Crystal record: Mg2Cu3Bi (R-3m)

Mg2Cu3Bi was modelled from Mg2Ni3As (R-3m; itself a constructed crystal) by replacing Ni by Cu, then replacing As by Bi.

Method
We optimised the atoms and lattice with plane-wave r2SCAN in our DFT code, keeping the symmetry. For comparison we relaxed it with the hybrid HSE06 (our DFT code), PBEsol (our DFT code) and the machine-learned potential MACE-MPA-0.

Computing times, on virtual CPUs of a shared AMD EPYC server
Method | k-points | One run
r2SCAN (our DFT code) | 10×10×10 | 71 s on 1 CPU
r2SCAN (GPAW) | 10×10×10 | not given
PBEsol (our DFT code) | 10×10×10 | 46 s on 1 CPU
r2SCAN-L (VASP) | 10×10×10 | not given
r2SCAN+D3(BJ)-ATM (our DFT code) | 10×10×10 | 38 s on 1 CPU
HISS (our DFT code) | 8×8×8 | 43 s on 8 CPUs
HSE06 (our DFT code) | 8×8×8 | 40 s on 8 CPUs
MACE-MPA-0 | n/a | under 1 s on 1 CPU
One run is the wall time to compute the 6-atom cell from scratch, at fixed geometry with those k-points, plus any analysis of its bands, orbitals and charges, which differs between methods.

The cell's proportions changed by 26% as it relaxed. HSE06 tends to make a metal's bands too wide and its moments too large, so a GGA is often nearer to measurement. The density of states is a broadened average over interpolated bands, and can be 20% or more from the value at the Fermi level itself.

Structure
data_Mg2Cu3Bi
_symmetry_space_group_name_H-M 'R-3m'
_symmetry_Int_Tables_number 166
_cell_length_a 4.883
_cell_length_b 4.883
_cell_length_c 15.965
_cell_angle_alpha 90
_cell_angle_beta 90
_cell_angle_gamma 120
loop_
_atom_site_label
_atom_site_fract_x
_atom_site_fract_y
_atom_site_fract_z
Mg1 0 0 0.4096
Cu1 0 0.5 0.5
Bi1 0 0 0

Properties
Property | r2SCAN | HSE06 | PBEsol | MACE-MPA-0
Formation energy (eV/atom) | 0.035 | −0.015 | 0.020 | −0.001
Volume per atom (Å³) | 18.32 | 18.67 | 17.69 | 18.80
Bulk modulus (GPa) | n/a | n/a | 66 | 55
Density of states at E_F (states/eV per atom) | 0.36 | 0.28 | 0.31 | n/a
Shear modulus (GPa) | n/a | n/a | 27 | 20
Debye temperature from elasticity (K) | n/a | n/a | 250 | 218
Highest phonon at Γ (cm⁻¹) | 279 | 256 | 267 | 261

It has no band gap in r2SCAN. It has none in HISS or HSE06 either.

Stability
At 0 K, r2SCAN finds no imaginary vibration at the zone centre. In r2SCAN it is unstable against its elements.